Relaxed structures from a DFT study of gaseous Sn(vinyl)3; name: trivinyltin

They can include metastable forms and fragments. An ion may have rearranged or come apart. Learned potentials proposed many of the starting structures.

The neutral form of Sn(vinyl)3 (6 C, 9 H and 1 Sn atoms, doublet), relaxed in ωB97X-D3(BJ):
16
pbc="F F F"
Sn 0.383 0.688 1.014
C 2.363 -0.484 -0.995
C 1.96 -0.546 0.28
H 1.891 0.191 -1.72
H 3.178 -1.111 -1.381
H 2.471 -1.239 0.96
C -1.466 1.841 -1.127
C -0.247 1.951 -0.585
H -1.8 2.491 -1.947
H -2.187 1.088 -0.784
H 0.431 2.726 -0.966
C -1.203 -1.905 1.316
C -1.253 -0.582 1.518
H -0.326 -2.389 0.867
H -2.039 -2.567 1.578
H -2.155 -0.153 1.973

The cation of Sn(vinyl)3 (6 C, 9 H and 1 Sn atoms, charge +1, singlet), relaxed in ωB97X-D3(BJ):
16
pbc="F F F"
Sn -0.001 -0.002 -0.003
C 2.83 -0.285 -0.879
C 1.878 -0.862 -0.128
H 2.665 0.641 -1.443
H 3.831 -0.724 -0.961
H 2.091 -1.787 0.418
C -1.626 2.308 -0.943
C -0.411 1.744 -1.036
H -1.865 3.233 -1.482
H -2.435 1.885 -0.337
H 0.364 2.205 -1.657
C -1.203 -2.022 1.824
C -1.468 -0.884 1.162
H -0.229 -2.524 1.782
H -1.965 -2.506 2.446
H -2.456 -0.42 1.237

The anion of Sn(vinyl)3 (6 C, 9 H and 1 Sn atoms, charge -1, singlet), relaxed in ωB97X-D3(BJ):
16
pbc="F F F"
Sn -0.958 0.322 0.687
C 1.314 2.274 -0.444
C 0.045 1.851 -0.562
H 1.998 1.831 0.294
H 1.743 3.076 -1.069
H -0.561 2.359 -1.333
C -2.568 -1.429 -1.421
C -1.359 -0.96 -1.073
H -2.743 -2.054 -2.313
H -3.461 -1.206 -0.818
H -0.52 -1.237 -1.737
C 1.377 -0.98 2.4
C 0.952 -0.68 1.163
H 2.34 -1.474 2.608
H 0.768 -0.74 3.285
H 1.63 -0.954 0.335
